Relaxed structures from a DFT study of Mn on Co's site at the basal ⟨a⟩ edge dislocation in Co (P63/mmc)

They can include metastable forms and reference structures, such as a clean host or a free molecule. Learned potentials proposed many of the starting structures, and made any amorphous part.

The defect in the dipole's cell (Co743Mn, net moment 1236.3 μB), relaxed in RPBE with the first 506 atoms held:
744
Lattice="39.1538 0 0 0.0682 24.4975 2.1788 0 0 8.7151" pbc="T T T"
Co 9.427 5.296 0.511
Co 12.111 5.293 0.528
Co 4.012 5.225 0.642
Co 6.728 5.303 0.561
Co 14.832 5.261 0.603
Co 38.115 0.956 0.746
Co 1.569 1.085 0.725
Co 17.309 1.12 0.718
Co 4.181 1.202 0.7
Co 14.694 1.227 0.691
Co 6.795 1.272 0.68
Co 9.428 1.291 0.673
Co 12.07 1.279 0.676
Co 25.227 4.828 0.71
Co 27.77 4.785 0.712
Co 30.311 4.782 0.713
Co 32.853 4.818 0.712
Co 22.678 4.904 0.705
Co 35.397 4.888 0.71
Co 20.113 5.01 0.694
Co 37.952 4.985 0.704
Co 1.378 5.101 0.686
Co 17.511 5.135 0.667
Co 35.516 0.841 0.763
Co 5.88 9.446 0.857
Co 10.704 9.447 0.927
Co 8.297 9.457 0.914
Co 13.114 9.45 0.887
Co 8.098 3.301 1.234
Co 10.758 3.294 1.22
Co 2.815 3.167 1.345
Co 16.056 3.208 1.316
Co 5.452 3.277 1.287
Co 13.414 3.287 1.257
Co 34.178 2.823 1.438
Co 36.756 2.914 1.421
Co 0.197 3.033 1.391
Co 18.688 3.068 1.37
Co 26.546 6.84 1.409
Co 29.05 6.818 1.407
Co 31.555 6.834 1.409
Co 24.046 6.899 1.417
Co 34.058 6.886 1.416
Co 21.556 6.989 1.432
Co 36.555 6.968 1.428
Co 39.034 7.077 1.449
Co 33.972 10.98 1.388
Co 36.426 11.074 1.426
Co 36.335 15.195 1.408
Co 19.091 7.109 1.463
Co 2.326 7.209 1.496
Co 16.668 7.256 1.538
Co 19.27 11.233 1.478
Co 38.873 11.199 1.466
Co 2.159 11.333 1.507
Co 16.831 11.371 1.524
Co 38.774 15.333 1.453
Co 2.073 15.455 1.482
Co 4.541 15.55 1.504
Co 16.923 15.485 1.489
Co 7.018 15.61 1.521
Co 9.498 15.634 1.53
Co 11.977 15.621 1.527
Co 14.454 15.571 1.511
Co 4.726 7.351 1.606
Co 4.603 11.448 1.552
Co 7.053 11.51 1.598
Co 9.497 11.519 1.625
Co 11.937 11.513 1.614
Co 14.385 11.471 1.573
Co 7.105 7.394 1.748
Co 14.284 7.38 1.679
Co 9.499 7.357 1.81
Co 11.901 7.366 1.789
Co 8.084 5.301 2.708
Co 10.768 5.293 2.689
Co 13.466 5.29 2.739
Co 2.685 5.163 2.847
Co 16.184 5.202 2.819
Co 5.364 5.279 2.782
Co 24.104 8.946 2.848
Co 26.58 8.887 2.831
Co 29.059 8.865 2.824
Co 31.539 8.88 2.83
Co 34.017 8.931 2.846
Co 36.408 13.135 2.837
Co 36.248 17.255 2.838
Co 36.815 0.895 2.934
Co 0.264 1.021 2.915
Co 2.875 1.147 2.892
Co 5.487 1.244 2.867
Co 16.001 1.18 2.883
Co 8.109 1.286 2.854
Co 10.75 1.288 2.852
Co 13.384 1.26 2.861
Co 26.499 4.802 2.89
Co 29.041 4.779 2.891
Co 31.582 4.795 2.891
Co 34.124 4.849 2.89
Co 23.953 4.862 2.887
Co 36.673 4.933 2.886
Co 0.084 5.042 2.875
Co 21.398 4.954 2.88
Co 18.818 5.07 2.862
Co 21.639 9.041 2.872
Co 36.488 9.019 2.867
Co 38.945 9.135 2.894
Co 19.189 9.169 2.905
Co 2.234 9.27 2.934
Co 38.848 13.268 2.879
Co 2.138 13.397 2.919
Co 16.854 13.429 2.932
Co 38.682 17.392 2.898
Co 2 17.507 2.923
Co 4.494 17.596 2.936
Co 14.507 17.618 2.94
Co 6.996 17.656 2.944
Co 9.501 17.681 2.947
Co 12.005 17.668 2.946
Co 1.774 21.559 2.94
Co 4.356 21.657 2.92
Co 6.929 21.723 2.91
Co 12.077 21.736 2.91
Co 14.652 21.68 2.919
Co 9.502 21.751 2.907
Co 16.754 9.315 2.956
Co 4.665 9.403 2.997
Co 14.325 9.43 3.032
Co 4.591 13.5 2.958
Co 14.402 13.522 2.971
Co 7.047 13.562 2.987
Co 9.499 13.581 2.998
Co 11.949 13.57 2.994
Co 38.328 21.434 2.974
Co 9.501 9.449 3.107
Co 7.091 9.462 3.068
Co 11.908 9.45 3.091
Co 6.774 3.299 3.437
Co 9.428 3.297 3.399
Co 12.088 3.293 3.412
Co 1.503 3.099 3.549
Co 17.375 3.14 3.523
Co 4.133 3.23 3.496
Co 14.736 3.26 3.465
Co 32.892 2.789 3.622
Co 35.466 2.864 3.609
Co 19.995 3.001 3.57
Co 38.051 2.971 3.586
Co 27.798 6.824 3.586
Co 30.302 6.821 3.586
Co 22.799 6.94 3.602
Co 25.295 6.865 3.591
Co 32.807 6.855 3.591
Co 35.308 6.923 3.6
Co 20.319 7.046 3.622
Co 37.798 7.02 3.615
Co 1.109 7.141 3.646
Co 32.744 10.949 3.552
Co 35.2 11.022 3.585
Co 37.65 11.134 3.625
Co 37.553 15.265 3.612
Co 0.845 15.397 3.647
Co 3.142 19.59 3.646
Co 15.861 19.616 3.647
Co 5.689 19.667 3.643
Co 8.231 19.712 3.642
Co 10.772 19.718 3.642
Co 13.314 19.685 3.644
Co 36.955 23.383 3.635
Co 0.411 23.512 3.613
Co 3.012 23.633 3.595
Co 5.606 23.722 3.579
Co 13.402 23.739 3.573
Co 15.998 23.662 3.589
Co 8.2 23.768 3.565
Co 10.802 23.773 3.561
Co 17.873 7.18 3.671
Co 3.531 7.281 3.721
Co 0.939 11.266 3.665
Co 18.051 11.304 3.68
Co 3.38 11.396 3.708
Co 15.61 11.429 3.727
Co 3.305 15.506 3.672
Co 15.69 15.533 3.68
Co 5.779 15.585 3.692
Co 8.258 15.627 3.706
Co 10.738 15.632 3.709
Co 13.216 15.601 3.699
Co 37.147 19.369 3.677
Co 0.583 19.487 3.654
Co 15.473 7.331 3.782
Co 5.828 11.487 3.755
Co 8.277 11.519 3.794
Co 10.717 11.517 3.803
Co 13.16 11.499 3.775
Co 5.916 7.396 3.861
Co 13.095 7.382 3.925
Co 8.299 7.373 3.97
Co 10.701 7.354 3.988
Co 6.728 5.302 4.919
Co 9.427 5.296 4.868
Co 12.111 5.294 4.886
Co 14.694 1.227 5.049
Co 6.795 1.272 5.037
Co 9.428 1.291 5.031
Co 12.07 1.279 5.034
Co 1.378 5.101 5.043
Co 17.511 5.135 5.024
Co 4.011 5.226 4.999
Co 14.831 5.261 4.96
Co 25.342 8.911 5.017
Co 27.82 8.871 5.004
Co 30.299 8.868 5.004
Co 32.779 8.901 5.016
Co 22.87 8.989 5.038
Co 35.254 8.971 5.035
Co 35.186 13.076 4.993
Co 37.628 13.2 5.037
Co 35.516 0.841 5.121
Co 38.115 0.956 5.104
Co 1.569 1.085 5.083
Co 17.309 1.12 5.075
Co 4.181 1.202 5.058
Co 25.227 4.828 5.067
Co 27.77 4.785 5.07
Co 30.311 4.782 5.07
Co 32.853 4.818 5.07
Co 22.678 4.904 5.063
Co 35.397 4.888 5.068
Co 20.113 5.01 5.052
Co 37.952 4.985 5.061
Co 20.412 9.102 5.065
Co 37.719 9.074 5.058
Co 1.014 9.201 5.09
Co 17.97 9.241 5.106
Co 3.45 9.34 5.14
Co 0.915 13.334 5.078
Co 18.077 13.368 5.088
Co 3.363 13.453 5.117
Co 15.628 13.481 5.131
Co 37.459 17.326 5.054
Co 0.76 17.452 5.092
Co 3.245 17.555 5.109
Co 5.744 17.63 5.119
Co 13.257 17.647 5.123
Co 15.755 17.58 5.113
Co 8.248 17.673 5.125
Co 10.753 17.679 5.126
Co 0.477 21.499 5.134
Co 3.067 21.612 5.108
Co 15.941 21.639 5.106
Co 5.642 21.695 5.093
Co 8.215 21.742 5.087
Co 10.789 21.749 5.087
Co 13.364 21.713 5.092
Co 5.88 9.446 5.214
Co 15.539 9.382 5.171
Co 13.114 9.45 5.245
Co 5.819 13.536 5.153
Co 8.274 13.576 5.174
Co 10.724 13.579 5.176
Co 13.175 13.552 5.164
Co 37.018 21.367 5.176
Co 10.704 9.447 5.285
Co 8.297 9.457 5.272
Co 5.452 3.278 5.645
Co 8.099 3.301 5.591
Co 10.759 3.294 5.577
Co 13.414 3.287 5.615
Co 0.197 3.033 5.748
Co 18.688 3.068 5.727
Co 2.815 3.167 5.703
Co 16.056 3.208 5.674
Co 33.972 10.98 5.746
Co 6.902 23.75 5.75
Co 9.5 23.775 5.739
Co 12.103 23.761 5.744
Co 34.178 2.823 5.795
Co 36.756 2.914 5.778
Co 26.546 6.84 5.767
Co 29.05 6.818 5.765
Co 31.555 6.834 5.767
Co 24.046 6.899 5.774
Co 34.058 6.886 5.774
Co 21.556 6.989 5.789
Co 36.555 6.968 5.786
Co 19.091 7.109 5.82
Co 39.034 7.077 5.806
Co 36.426 11.074 5.784
Co 19.27 11.233 5.835
Co 38.873 11.199 5.823
Co 36.335 15.195 5.766
Co 38.774 15.333 5.81
Co 2.073 15.455 5.839
Co 16.923 15.485 5.847
Co 38.447 19.429 5.842
Co 1.865 19.542 5.828
Co 4.416 19.633 5.823
Co 6.96 19.694 5.821
Co 9.501 19.72 5.82
Co 12.043 19.706 5.822
Co 14.587 19.655 5.824
Co 35.649 23.324 5.827
Co 38.261 23.447 5.803
Co 1.712 23.575 5.783
Co 17.298 23.608 5.777
Co 4.309 23.683 5.766
Co 14.7 23.706 5.76
Co 2.326 7.209 5.854
Co 16.668 7.256 5.895
Co 2.159 11.333 5.865
Co 4.603 11.448 5.91
Co 16.831 11.371 5.882
Co 14.385 11.471 5.93
Co 4.541 15.55 5.861
Co 7.018 15.61 5.879
Co 9.498 15.634 5.888
Co 11.977 15.621 5.884
Co 14.454 15.571 5.869
Co 4.726 7.352 5.964
Co 14.284 7.38 6.036
Co 7.053 11.51 5.956
Co 9.497 11.519 5.982
Co 11.937 11.513 5.972
Co 7.105 7.393 6.106
Co 11.901 7.366 6.147
Co 9.498 7.357 6.167
Co 10.768 5.293 7.047
Co 5.364 5.28 7.14
Co 8.084 5.301 7.065
Co 13.467 5.29 7.097
Co 2.875 1.147 7.249
Co 5.487 1.244 7.225
Co 16.001 1.18 7.24
Co 8.109 1.286 7.211
Co 10.75 1.288 7.21
Co 13.385 1.26 7.218
Co 26.499 4.802 7.247
Co 29.041 4.779 7.249
Co 31.582 4.795 7.249
Co 34.124 4.849 7.248
Co 23.953 4.862 7.244
Co 36.673 4.933 7.244
Co 0.084 5.042 7.233
Co 21.398 4.954 7.237
Co 18.818 5.07 7.22
Co 2.685 5.163 7.205
Co 16.184 5.202 7.176
Co 24.104 8.946 7.205
Co 26.58 8.887 7.188
Co 29.059 8.865 7.181
Co 31.539 8.88 7.188
Co 34.017 8.931 7.204
Co 21.639 9.041 7.229
Co 36.488 9.019 7.225
Co 36.408 13.135 7.194
Co 38.848 13.268 7.237
Co 36.248 17.255 7.195
Co 36.815 0.895 7.292
Co 0.264 1.021 7.273
Co 38.945 9.135 7.252
Co 19.189 9.169 7.262
Co 2.234 9.27 7.291
Co 16.754 9.314 7.314
Co 2.138 13.397 7.276
Co 16.854 13.429 7.289
Co 4.591 13.5 7.315
Co 14.402 13.522 7.328
Co 7.047 13.562 7.345
Co 38.682 17.392 7.256
Co 2 17.507 7.28
Co 4.494 17.596 7.293
Co 14.507 17.618 7.297
Co 6.996 17.656 7.302
Co 9.501 17.681 7.305
Co 12.005 17.668 7.304
Co 38.328 21.434 7.332
Co 1.774 21.558 7.298
Co 4.356 21.658 7.278
Co 6.929 21.723 7.268
Co 12.077 21.736 7.267
Co 14.652 21.68 7.276
Co 9.502 21.751 7.265
Co 4.665 9.403 7.354
Co 14.325 9.43 7.389
Co 7.091 9.461 7.426
Co 11.908 9.45 7.449
Co 9.499 13.581 7.356
Co 11.949 13.57 7.351
Co 9.501 9.449 7.464
Co 6.773 3.299 7.794
Co 9.428 3.296 7.756
Co 12.088 3.293 7.769
Co 14.736 3.26 7.823
Co 19.995 3.001 7.927
Co 38.051 2.971 7.944
Co 1.503 3.099 7.906
Co 17.375 3.14 7.881
Co 4.133 3.23 7.853
Co 27.798 6.824 7.944
Co 30.302 6.821 7.944
Co 25.295 6.865 7.948
Co 32.807 6.855 7.948
Co 32.744 10.949 7.909
Co 35.2 11.022 7.943
Co 5.605 23.722 7.937
Co 13.402 23.739 7.93
Co 15.998 23.662 7.947
Co 8.2 23.768 7.922
Co 10.802 23.773 7.919
Co 32.892 2.789 7.979
Co 35.466 2.864 7.967
Co 22.799 6.94 7.959
Co 35.308 6.923 7.958
Co 20.319 7.046 7.98
Co 37.798 7.02 7.973
Co 1.109 7.141 8.003
Co 17.873 7.18 8.028
Co 37.65 11.134 7.982
Co 0.939 11.266 8.022
Co 18.051 11.304 8.037
Co 37.553 15.265 7.969
Co 0.845 15.397 8.005
Co 3.305 15.506 8.03
Co 15.69 15.532 8.037
Co 5.779 15.585 8.049
Co 37.147 19.368 8.035
Co 0.583 19.487 8.012
Co 3.142 19.59 8.003
Co 15.861 19.616 8.005
Co 5.689 19.667 8
Co 8.231 19.712 7.999
Co 10.772 19.718 8
Co 13.314 19.685 8.001
Co 36.955 23.383 7.993
Co 0.411 23.512 7.971
Co 3.012 23.633 7.953
Co 3.531 7.281 8.078
Co 15.473 7.33 8.139
Co 3.38 11.396 8.066
Co 15.61 11.429 8.085
Co 5.828 11.487 8.112
Co 13.16 11.5 8.132
Co 8.258 15.627 8.063
Co 10.738 15.632 8.067
Co 13.216 15.601 8.056
Co 5.916 7.397 8.218
Co 8.276 11.519 8.152
Co 10.717 11.517 8.16
Co 8.298 7.372 8.327
Co 10.701 7.354 8.346
Co 13.095 7.382 8.282
Co 35.186 13.076 9.35
Co 25.342 8.911 9.374
Co 27.82 8.871 9.362
Co 30.299 8.868 9.361
Co 32.779 8.901 9.373
Co 22.87 8.989 9.395
Co 35.254 8.971 9.392
Co 20.412 9.102 9.423
Co 37.719 9.074 9.416
Co 1.014 9.201 9.448
Co 37.628 13.2 9.395
Co 0.915 13.334 9.435
Co 18.077 13.368 9.446
Co 37.459 17.326 9.411
Co 0.76 17.452 9.449
Co 5.642 21.695 9.45
Co 8.215 21.742 9.444
Co 10.789 21.749 9.444
Co 13.364 21.713 9.449
Co 17.97 9.241 9.464
Co 3.45 9.34 9.498
Co 15.539 9.382 9.529
Co 3.363 13.453 9.475
Co 5.819 13.536 9.511
Co 15.628 13.481 9.489
Co 8.274 13.576 9.531
Co 10.724 13.579 9.534
Co 13.175 13.551 9.521
Co 3.245 17.555 9.466
Co 5.744 17.63 9.477
Co 13.257 17.647 9.48
Co 15.755 17.58 9.471
Co 8.248 17.673 9.482
Co 10.753 17.679 9.484
Co 37.018 21.367 9.533
Co 0.477 21.499 9.492
Co 3.066 21.612 9.465
Co 15.941 21.639 9.463
Co 1.712 23.575 10.14
Co 17.298 23.608 10.134
Co 4.309 23.683 10.124
Co 6.902 23.75 10.108
Co 14.7 23.706 10.117
Co 9.5 23.776 10.097
Co 12.103 23.761 10.102
Co 38.447 19.429 10.2
Co 1.865 19.542 10.185
Co 4.416 19.632 10.18
Co 6.96 19.694 10.178
Co 9.501 19.72 10.178
Co 12.043 19.706 10.179
Co 14.587 19.655 10.181
Co 35.649 23.324 10.184
Co 38.261 23.447 10.16
Co 19.922 0.989 0.74
Co 27.725 0.728 0.79
Co 30.331 0.731 0.791
Co 25.125 0.773 0.776
Co 32.926 0.765 0.779
Co 22.526 0.868 0.759
Co 24.247 15.093 1.346
Co 33.905 15.072 1.341
Co 29.031 2.747 1.447
Co 23.881 2.838 1.431
Co 26.457 2.773 1.443
Co 31.606 2.767 1.446
Co 21.294 2.941 1.409
Co 26.615 10.934 1.364
Co 29.066 10.916 1.357
Co 31.517 10.929 1.363
Co 24.161 10.994 1.393
Co 21.711 11.099 1.435
Co 21.816 15.222 1.416
Co 19.378 15.364 1.46
Co 26.683 17.066 2.565
Co 31.474 17.11 2.587
Co 29.072 17.158 2.551
Co 29.072 12.975 2.729
Co 31.513 12.982 2.748
Co 33.854 17.121 2.714
Co 24.318 17.156 2.727
Co 24.177 13.045 2.794
Co 26.629 12.981 2.75
Co 33.963 13.03 2.791
Co 21.736 13.163 2.843
Co 21.911 17.281 2.844
Co 23.829 0.816 2.948
Co 34.221 0.797 2.95
Co 21.228 0.923 2.93
Co 18.616 1.056 2.909
Co 19.298 13.301 2.888
Co 19.475 17.422 2.902
Co 17 17.534 2.927
Co 17.232 21.588 2.937
Co 26.424 0.744 2.962
Co 29.026 0.726 2.973
Co 31.627 0.741 2.965
Co 22.442 21.332 3.012
Co 35.705 21.301 3.022
Co 19.828 21.466 2.968
Co 27.787 21.233 3.127
Co 30.431 21.206 3.12
Co 33.069 21.209 3.079
Co 25.062 21.265 3.069
Co 27.873 15.034 3.438
Co 30.278 15.045 3.435
Co 27.841 10.92 3.537
Co 30.291 10.918 3.537
Co 25.461 15.04 3.485
Co 32.691 15.041 3.483
Co 25.17 2.8 3.618
Co 27.743 2.755 3.625
Co 30.319 2.753 3.625
Co 22.59 2.885 3.6
Co 22.935 11.042 3.592
Co 25.388 10.958 3.555
Co 20.49 11.164 3.635
Co 35.12 15.127 3.556
Co 23.034 15.153 3.561
Co 20.6 15.295 3.619
Co 21.207 23.416 3.628
Co 18.599 23.546 3.607
Co 18.153 15.427 3.654
Co 34.499 19.245 3.73
Co 23.614 19.262 3.721
Co 21.002 19.397 3.675
Co 18.416 19.517 3.655
Co 26.448 23.216 3.673
Co 29.099 23.215 3.68
Co 31.733 23.224 3.677
Co 23.818 23.3 3.655
Co 34.345 23.276 3.66
Mn 26.381 19.192 3.783
Co 29.145 19.206 3.848
Co 31.775 19.193 3.811
Co 27.881 17.115 4.74
Co 30.282 17.133 4.738
Co 25.473 17.072 4.839
Co 32.669 17.097 4.821
Co 27.851 12.974 4.915
Co 30.291 12.976 4.913
Co 32.737 12.998 4.947
Co 25.404 13.004 4.95
Co 22.955 13.097 4.996
Co 20.517 13.231 5.044
Co 23.104 17.214 4.975
Co 35.047 17.182 4.963
Co 30.328 0.727 5.149
Co 25.128 0.774 5.136
Co 32.925 0.763 5.136
Co 22.528 0.863 5.116
Co 19.922 0.988 5.098
Co 20.694 17.355 5.059
Co 18.239 17.481 5.095
Co 18.527 21.531 5.129
Co 27.723 0.729 5.15
Co 34.388 21.243 5.228
Co 23.786 21.253 5.226
Co 21.139 21.398 5.169
Co 26.425 21.225 5.293
Co 29.083 21.198 5.314
Co 31.745 21.197 5.285
Co 26.67 15.03 5.637
Co 29.076 15.048 5.606
Co 31.483 15.035 5.634
Co 26.615 10.934 5.722
Co 29.066 10.915 5.715
Co 31.517 10.929 5.721
Co 24.245 15.084 5.703
Co 33.905 15.071 5.698
Co 29.031 2.748 5.804
Co 23.881 2.838 5.788
Co 26.457 2.773 5.802
Co 31.606 2.767 5.803
Co 21.295 2.94 5.765
Co 24.16 10.994 5.751
Co 21.711 11.099 5.792
Co 21.816 15.223 5.773
Co 19.377 15.364 5.817
Co 19.702 19.46 5.841
Co 17.136 19.57 5.829
Co 33.039 23.241 5.849
Co 22.521 23.346 5.818
Co 25.135 23.253 5.848
Co 19.903 23.48 5.795
Co 22.306 19.334 5.876
Co 35.834 19.305 5.877
Co 27.771 23.216 5.858
Co 30.413 23.209 5.857
Co 24.994 19.199 5.978
Co 27.779 19.194 6.041
Co 30.442 19.195 6.021
Co 33.139 19.203 5.95
Co 26.678 17.125 6.937
Co 29.085 17.133 6.905
Co 31.48 17.111 6.947
Co 26.628 12.982 7.109
Co 29.071 12.977 7.088
Co 31.512 12.981 7.106
Co 33.963 13.03 7.149
Co 24.293 17.117 7.087
Co 33.858 17.119 7.072
Co 24.179 13.044 7.153
Co 21.736 13.16 7.2
Co 19.298 13.3 7.245
Co 21.906 17.284 7.206
Co 26.425 0.747 7.323
Co 29.028 0.724 7.33
Co 31.629 0.741 7.321
Co 23.826 0.815 7.304
Co 34.221 0.797 7.307
Co 21.225 0.924 7.286
Co 18.616 1.056 7.266
Co 19.472 17.421 7.26
Co 17 17.534 7.284
Co 19.828 21.467 7.324
Co 17.232 21.589 7.294
Co 25.102 21.216 7.449
Co 33.07 21.209 7.434
Co 22.454 21.327 7.371
Co 35.705 21.301 7.379
Co 27.751 21.205 7.498
Co 30.419 21.201 7.481
Co 25.461 15.049 7.844
Co 27.872 15.042 7.791
Co 30.279 15.043 7.794
Co 32.692 15.041 7.842
Co 27.841 10.92 7.895
Co 30.291 10.919 7.895
Co 22.935 11.042 7.95
Co 25.388 10.958 7.913
Co 23.029 15.145 7.923
Co 35.12 15.127 7.914
Co 25.169 2.8 7.975
Co 27.745 2.755 7.982
Co 30.319 2.753 7.983
Co 22.589 2.885 7.957
Co 20.489 11.164 7.992
Co 20.598 15.294 7.976
Co 18.152 15.427 8.012
Co 20.997 19.399 8.032
Co 18.415 19.517 8.012
Co 26.449 23.222 8.034
Co 29.092 23.211 8.036
Co 31.73 23.22 8.033
Co 23.826 23.297 8.009
Co 34.345 23.276 8.018
Co 21.21 23.413 7.984
Co 18.599 23.546 7.964
Co 34.498 19.245 8.087
Co 23.642 19.261 8.077
Co 26.393 19.206 8.165
Co 29.091 19.201 8.196
Co 31.784 19.196 8.168
Co 27.876 17.131 9.081
Co 30.279 17.134 9.095
Co 25.494 17.115 9.175
Co 32.667 17.098 9.179
Co 25.402 13.008 9.308
Co 27.853 12.977 9.272
Co 30.291 12.978 9.271
Co 32.737 12.998 9.305
Co 23.11 17.205 9.331
Co 35.047 17.182 9.321
Co 22.956 13.097 9.357
Co 20.517 13.23 9.402
Co 20.697 17.356 9.417
Co 18.24 17.481 9.453
Co 21.132 21.402 9.523
Co 18.527 21.531 9.486
Co 31.753 21.203 9.638
Co 34.388 21.244 9.585
Co 23.757 21.271 9.577
Co 26.426 21.182 9.685
Co 29.103 21.205 9.668
Co 26.669 15.029 9.986
Co 31.484 15.036 9.991
Co 29.076 15.052 9.968
Co 22.3 19.334 10.225
Co 35.834 19.305 10.234
Co 19.703 19.46 10.199
Co 17.136 19.57 10.186
Co 27.771 23.212 10.209
Co 30.415 23.214 10.216
Co 33.04 23.243 10.207
Co 25.133 23.254 10.194
Co 22.516 23.353 10.177
Co 19.902 23.481 10.153
Co 24.959 19.215 10.259
Co 27.796 19.199 10.337
Co 33.14 19.205 10.308
Co 30.448 19.204 10.365
